Relaxed structures: P4/nmm SnO(001) on P42/nmc ZrO2(100)

4 cells of SnO(001) on 3 of ZrO2(100), with [110] along [001]; the film is strained by +0.4% and −3.1% in the plane and +1.1% along its normal. The learned potential PET-MAD placed the film on the substrate, for up to three pairs of terminations. DFT then relaxed up to 6 Å on each side of the interface, with the rest of the substrate held and the rest of the film rigid, and the same atoms of each slab alone.

The interface (106 O, 40 Sn and 33 Zr atoms), relaxed in r2SCAN+rVV10:
179
Lattice="0 5.2012 0 -10.7875 0 0 0 0 56" pbc="T T F"
O -8.991 0.977 6.514
O -5.395 0.977 6.514
O -1.799 0.977 6.514
O -8.99 3.428 6.569
O -5.395 3.428 6.569
O -1.799 3.428 6.569
Zr -7.192 2.107 6.854
Zr -3.596 2.107 6.854
Zr 0 2.107 6.854
Zr -8.989 4.759 8.119
Zr -5.393 4.759 8.119
Zr -1.797 4.759 8.119
O -10.786 0.749 8.373
O -7.19 0.749 8.373
O -3.594 0.749 8.373
O -7.193 3.389 8.406
O -3.597 3.389 8.406
O -0.001 3.389 8.406
O -8.992 4.185 10.183
O -5.396 4.185 10.183
O -1.8 4.185 10.183
O -8.989 1.598 10.338
O -5.393 1.598 10.338
O -1.797 1.598 10.338
Zr -10.785 2.546 10.341
Zr -7.189 2.546 10.341
Zr -3.593 2.546 10.341
Zr -8.99 0 12.025
Zr -5.394 0 12.025
Zr -1.798 0 12.025
O -7.192 1.041 12.025
O -3.596 1.041 12.025
O 0 1.041 12.025
O -7.192 3.642 12.025
O -3.596 3.642 12.025
O 0 3.642 12.025
O -8.99 1.559 13.823
O -5.394 1.559 13.823
O -1.798 1.559 13.823
Zr -7.192 2.601 13.823
Zr -3.596 2.601 13.823
Zr 0 2.601 13.823
O -8.99 4.16 13.823
O -5.394 4.16 13.823
O -1.798 4.16 13.823
Zr -8.99 0 15.621
Zr -5.394 0 15.621
Zr -1.798 0 15.621
O -7.192 1.041 15.621
O -3.596 1.041 15.621
O 0 1.041 15.621
O -7.192 3.642 15.621
O -3.596 3.642 15.621
O 0 3.642 15.621
O -8.99 1.559 17.419
O -5.394 1.559 17.419
O -1.798 1.559 17.419
Zr -7.192 2.601 17.419
Zr -3.596 2.601 17.419
Zr 0 2.601 17.419
O -8.99 4.16 17.419
O -5.394 4.16 17.419
O -1.798 4.16 17.419
Zr -8.99 0 19.217
Zr -5.394 0 19.217
Zr -1.798 0 19.217
O -7.192 1.041 19.217
O -3.596 1.041 19.217
O 0 1.041 19.217
O -7.192 3.642 19.217
O -3.596 3.642 19.217
O 0 3.642 19.217
O -8.99 1.592 20.924
O -5.399 1.591 20.92
O -1.793 1.591 20.92
Zr -3.596 2.54 20.908
Zr -10.785 2.554 20.924
Zr -7.194 2.554 20.924
O -5.404 4.182 21.047
O -1.787 4.182 21.047
O -8.989 4.182 21.062
O -3.596 0.824 22.808
O -7.18 3.452 22.846
O -3.596 3.463 22.799
O -0.011 3.452 22.846
O -10.785 0.813 22.866
O -7.194 0.813 22.866
Zr -8.989 4.83 23.101
Zr -5.396 4.826 23.076
Zr -1.795 4.826 23.076
Zr -3.595 2.178 24.343
Zr -7.184 2.18 24.417
Zr -0.007 2.18 24.417
O -8.99 1.049 24.708
O -5.374 1.035 24.679
O -1.817 1.035 24.679
O -8.989 3.512 24.663
O -5.351 3.512 24.654
O -1.84 3.512 24.654
Sn -3.589 4.983 27.344
Sn -6.426 2.342 27.597
Sn -0.752 2.342 27.596
Sn -8.981 4.929 27.626
O -4.956 3.667 28.525
O -2.221 3.667 28.525
O -4.96 1.076 28.592
O -2.218 1.077 28.592
O -10.329 1.034 28.856
O -7.636 1.034 28.858
O -10.336 3.626 28.855
O -7.629 3.626 28.857
Sn -3.589 2.382 29.711
Sn -6.207 4.947 29.875
Sn -0.97 4.947 29.873
Sn -8.983 2.332 30.029
Sn -6.285 2.349 32.396
Sn -0.892 2.349 32.396
Sn -8.982 4.95 32.396
Sn -3.588 4.95 32.396
O -10.33 1.049 33.565
O -7.636 1.049 33.564
O -4.937 1.049 33.565
O -2.242 1.049 33.564
O -10.333 3.65 33.564
O -7.633 3.649 33.565
O -4.939 3.65 33.564
O -2.24 3.649 33.565
Sn -8.982 2.35 34.733
Sn -3.588 2.35 34.733
Sn -6.285 4.951 34.733
Sn -0.892 4.951 34.733
Sn -6.285 2.349 37.219
Sn -0.892 2.349 37.219
Sn -8.982 4.95 37.219
Sn -3.588 4.95 37.219
O -10.33 1.049 38.388
O -7.636 1.049 38.387
O -4.937 1.049 38.388
O -2.242 1.049 38.387
O -10.333 3.65 38.387
O -7.633 3.649 38.388
O -4.939 3.65 38.387
O -2.24 3.649 38.388
Sn -8.982 2.35 39.556
Sn -3.588 2.35 39.556
Sn -6.285 4.951 39.556
Sn -0.892 4.951 39.556
Sn -6.285 2.349 42.042
Sn -0.892 2.349 42.042
Sn -8.982 4.95 42.042
Sn -3.588 4.95 42.042
O -10.33 1.049 43.211
O -7.636 1.049 43.21
O -4.937 1.049 43.211
O -2.242 1.049 43.21
O -10.333 3.65 43.21
O -7.633 3.649 43.211
O -4.939 3.65 43.21
O -2.24 3.649 43.211
Sn -8.982 2.35 44.379
Sn -3.588 2.35 44.379
Sn -6.285 4.951 44.379
Sn -0.892 4.951 44.379
Sn -6.284 2.358 46.964
Sn -0.89 2.358 46.964
Sn -8.98 4.958 46.964
Sn -3.587 4.958 46.964
O -10.33 1.059 48.131
O -7.633 1.058 48.132
O -4.936 1.059 48.131
O -2.24 1.058 48.132
O -10.33 3.659 48.132
O -7.633 3.66 48.131
O -4.937 3.659 48.132
O -2.239 3.66 48.131
Sn -8.979 2.359 49.311
Sn -3.585 2.359 49.311
Sn -6.282 4.959 49.311
Sn -0.888 4.959 49.311

The strained slab of P4/nmm SnO(001) alone (40 O and 40 Sn atoms), relaxed in r2SCAN+rVV10:
80
Lattice="0 5.2012 0 -10.7875 0 0 0 0 35.84" pbc="T T F"
Sn -6.281 2.367 7.037
Sn -0.887 2.367 7.037
Sn -8.978 4.968 7.037
Sn -3.584 4.967 7.037
O -10.327 1.067 8.211
O -7.63 1.067 8.211
O -4.933 1.066 8.211
O -2.236 1.066 8.211
O -10.327 3.667 8.211
O -7.63 3.667 8.211
O -4.933 3.667 8.211
O -2.236 3.667 8.211
Sn -8.978 2.367 9.38
Sn -3.584 2.366 9.381
Sn -6.281 4.967 9.381
Sn -0.887 4.967 9.38
Sn -6.283 2.363 11.93
Sn -0.889 2.363 11.93
Sn -8.98 4.963 11.93
Sn -3.586 4.963 11.93
O -10.328 1.062 13.098
O -7.633 1.063 13.098
O -4.934 1.062 13.098
O -2.24 1.063 13.098
O -10.33 3.664 13.098
O -7.631 3.663 13.098
O -4.937 3.664 13.098
O -2.237 3.663 13.098
Sn -8.98 2.364 14.267
Sn -3.586 2.364 14.267
Sn -6.283 4.965 14.267
Sn -0.889 4.965 14.267
Sn -6.283 2.363 16.753
Sn -0.889 2.363 16.753
Sn -8.98 4.963 16.753
Sn -3.586 4.963 16.753
O -10.328 1.062 17.922
O -7.633 1.063 17.921
O -4.934 1.062 17.922
O -2.24 1.063 17.921
O -10.33 3.664 17.921
O -7.631 3.663 17.922
O -4.937 3.664 17.921
O -2.237 3.663 17.922
Sn -8.98 2.364 19.09
Sn -3.586 2.364 19.09
Sn -6.283 4.965 19.09
Sn -0.889 4.965 19.09
Sn -6.283 2.363 21.576
Sn -0.889 2.363 21.576
Sn -8.98 4.963 21.576
Sn -3.586 4.963 21.576
O -10.328 1.062 22.744
O -7.633 1.063 22.744
O -4.934 1.062 22.744
O -2.24 1.063 22.744
O -10.33 3.664 22.744
O -7.631 3.663 22.744
O -4.937 3.664 22.744
O -2.237 3.663 22.744
Sn -8.98 2.364 23.913
Sn -3.586 2.364 23.913
Sn -6.283 4.965 23.913
Sn -0.889 4.965 23.913
Sn -6.281 2.371 26.498
Sn -0.887 2.371 26.498
Sn -8.978 4.972 26.498
Sn -3.584 4.972 26.498
O -10.327 1.073 27.665
O -7.631 1.072 27.666
O -4.933 1.073 27.665
O -2.237 1.072 27.666
O -10.328 3.672 27.666
O -7.63 3.673 27.665
O -4.934 3.672 27.666
O -2.237 3.673 27.665
Sn -8.976 2.372 28.845
Sn -3.583 2.372 28.845
Sn -6.279 4.973 28.845
Sn -0.886 4.973 28.845
